Relaxed surfaces of Hg2ZnTe3 (Cc)

Miller indices refer to the conventional cell with roughly a = 7.9 Å, b = 13.8 Å, c = 7.9 Å, beta = 109.3°. A slab's termination, or an adsorbate's site, needn't be the most stable one. Unless it was free, the lattice is the bulk crystal's, which may come from another functional.

A (010) slab (8 Hg, 12 Te and 4 Zn atoms), relaxed in r2SCAN+rVV10 with the first 8 atoms held:
24
Lattice="7.7853 0 0 2.568 7.3544 0 0 0 25.6994" pbc="T T F"
Zn 1.293 3.677 11.736
Te 6.568 4.526 11.655
Te 1.269 1.044 11.799
Hg 6.454 7.348 11.8
Te 2.505 4.562 13.899
Hg 5.183 3.698 13.969
Hg 7.792 0.02 14.108
Te 5.113 0.885 14.177
Te 1.188 0.848 6.898
Te 6.264 4.454 7.181
Hg 8.736 3.424 7.89
Hg 6.115 7.128 7.851
Hg 0.129 0.065 9.362
Zn 5.241 3.722 9.476
Te 5.253 1.07 9.577
Te 2.713 4.575 9.688
Te 6.504 4.745 16.224
Zn 3.952 0.026 16.411
Te 1.43 0.901 16.393
Hg 1.383 3.772 16.392
Zn 10.05 7.105 17.918
Hg 4.807 3.418 17.981
Te 5.188 0.749 18.609
Te 2.481 4.683 18.803

A (101) slab (20 Hg, 30 Te and 10 Zn atoms), relaxed in r2SCAN+rVV10 with the first 12 atoms held:
60
Lattice="12.6995 0 0 0 13.5387 0 0 0 23.5068" pbc="T T F"
Te 1.639 1.145 11.639
Te 7.989 5.625 11.639
Hg 6.367 3.315 11.742
Hg 0.017 3.454 11.742
Te 1.507 10.015 11.74
Te 7.857 10.293 11.74
Zn 0.007 7.852 11.76
Hg 6.341 7.916 11.756
Hg 12.691 12.392 11.756
Zn 6.357 12.456 11.76
Te 7.976 1.001 11.868
Te 1.626 5.768 11.868
Te 8.074 1.131 6.904
Te 1.724 5.638 6.904
Te 7.974 10.008 6.962
Te 1.625 10.3 6.962
Te 1.787 0.974 7.199
Te 8.137 5.795 7.199
Hg 0.464 3.334 7.791
Hg 6.814 3.436 7.791
Hg 0.428 7.932 7.761
Hg 6.777 12.376 7.761
Zn 6.797 7.899 7.874
Zn 0.448 12.409 7.874
Zn 3.149 1.082 9.435
Hg 9.383 1.144 9.381
Hg 3.033 5.625 9.381
Zn 9.499 5.687 9.435
Te 4.749 7.915 9.417
Hg 9.438 10.078 9.354
Hg 3.088 10.23 9.354
Te 11.099 12.393 9.417
Te 4.634 3.274 9.5
Te 10.984 3.495 9.5
Te 11.103 7.79 9.657
Te 4.753 12.518 9.657
Te 11.133 7.898 13.87
Te 4.783 12.411 13.87
Te 10.979 3.285 13.977
Te 4.629 3.485 13.977
Hg 3.049 1.116 14.118
Zn 9.495 1.097 14.094
Zn 3.145 5.672 14.094
Hg 9.398 5.654 14.118
Te 4.717 7.817 14.072
Hg 9.42 10.144 14.13
Hg 3.07 10.164 14.13
Te 11.067 12.491 14.072
Hg 0.447 3.345 15.697
Hg 6.797 3.425 15.697
Zn 6.729 7.863 15.681
Hg 0.51 7.955 15.704
Zn 0.379 12.445 15.681
Hg 6.859 12.353 15.704
Te 8.199 1.139 16.375
Te 1.85 5.63 16.375
Te 1.649 0.986 16.53
Te 7.999 5.784 16.53
Te 7.978 9.961 16.53
Te 1.629 10.347 16.53

A (33-1) slab (20 Hg, 30 Te and 10 Zn atoms), relaxed in r2SCAN+rVV10 with the first 12 atoms held:
60
Lattice="7.8099 0 0 0.0451 22.0504 0 0 0 23.4844" pbc="T T F"
Te 6.943 13.832 11.648
Te 4.318 17.508 11.631
Te 6.724 2.627 11.7
Hg 4.252 14.69 11.732
Hg 1.627 18.362 11.681
Te 1.533 21.176 11.714
Zn 6.852 22.028 11.709
Zn 4.291 3.653 11.755
Te 4.348 6.302 11.827
Hg 1.725 7.337 11.75
Hg 6.88 11.015 11.75
Te 1.752 10.15 11.853
Te 6.939 2.85 6.896
Te 1.806 21.198 6.91
Te 4.157 6.642 6.958
Te 1.581 10.057 7.01
Te 4.512 17.626 7.116
Te 7.107 13.703 7.151
Hg 4.576 4.024 7.744
Hg 7.165 0.235 7.77
Zn 1.92 7.618 7.807
Hg 4.738 14.96 7.81
Hg 2.008 18.583 7.81
Zn 7.239 11.215 7.853
Hg 0.285 3.569 9.348
Hg 2.813 11.01 9.332
Hg 2.937 21.966 9.345
Te 0.349 6.425 9.445
Hg 5.444 7.3 9.366
Te 5.529 10.133 9.429
Zn 0.298 14.644 9.385
Zn 5.555 18.327 9.414
Te 2.809 13.827 9.468
Te 0.204 17.306 9.472
Te 2.99 2.759 9.63
Te 5.61 20.989 9.615
Te 2.954 2.774 13.871
Te 0.168 6.413 13.943
Te 5.395 9.963 13.924
Te 5.631 21.148 13.872
Te 2.996 13.64 14.034
Hg 0.208 3.559 14.081
Zn 5.483 7.3 14.052
Zn 2.948 10.976 14.094
Hg 0.311 14.601 14.139
Te 0.421 17.438 14.057
Hg 5.527 18.332 14.098
Hg 2.916 21.994 14.091
Hg 2.005 7.62 15.61
Hg 7.144 11.266 15.634
Zn 4.569 14.914 15.626
Hg 7.333 0.16 15.743
Hg 4.697 3.911 15.694
Zn 2.1 18.546 15.65
Te 4.459 6.592 16.358
Te 1.815 10.286 16.352
Te 4.273 17.365 16.404
Te 6.772 13.883 16.484
Te 1.928 20.976 16.509
Te 7.053 2.776 16.598

A (22-1) slab (16 Hg, 24 Te and 8 Zn atoms), relaxed in r2SCAN+rVV10 with the first 18 atoms held:
48
Lattice="7.8099 0 0 1.3251 14.8795 0 0 0 27.1427" pbc="T T F"
Zn 4.291 3.012 11.19
Te 4.348 5.62 11.662
Hg 1.725 6.654 11.743
Te 1.752 9.419 12.27
Hg 6.88 10.29 12.299
Te 6.943 13.091 12.624
Hg 4.252 13.926 12.837
Te 2.993 1.846 13.164
Hg 0.302 2.684 13.342
Te 8.018 5.46 13.801
Zn 5.527 6.303 13.924
Te 5.444 8.924 14.316
Zn 3.011 9.929 14.525
Te 3.068 12.537 14.997
Hg 8.255 13.571 15.078
Te 6.956 1.457 15.605
Hg 4.275 2.328 15.635
Te 4.338 5.128 15.959
Te 3.914 6.317 6.852
Te 1.525 10.051 7.519
Zn 1.942 7.51 7.849
Te 7.074 13.596 8.224
Zn 7.198 11.037 8.57
Te 3.325 2.643 8.751
Hg 5.216 6.757 9.143
Hg 4.734 14.795 9.112
Te 8.057 6.187 9.368
Hg 0.86 3.484 9.537
Te 5.547 9.603 9.918
Hg 2.912 10.573 9.863
Te 2.811 13.348 10.515
Zn 8.135 14.229 10.517
Te 6.757 1.985 10.991
Hg 1.542 5.777 16.251
Te 1.68 8.691 16.463
Hg 6.743 9.42 16.768
Te 6.697 12.321 17.104
Zn 4.166 13.129 17.309
Te 2.59 0.944 17.479
Zn 7.965 2.184 17.942
Hg 6.023 5.945 17.995
Hg 3.393 9.554 18.414
Te 0.585 4.646 18.613
Hg 8.603 13.134 18.89
Hg 4.698 1.017 19.06
Te 5.777 8.409 19.216
Te 3.24 12.118 19.542
Te 7.095 0.855 20.106
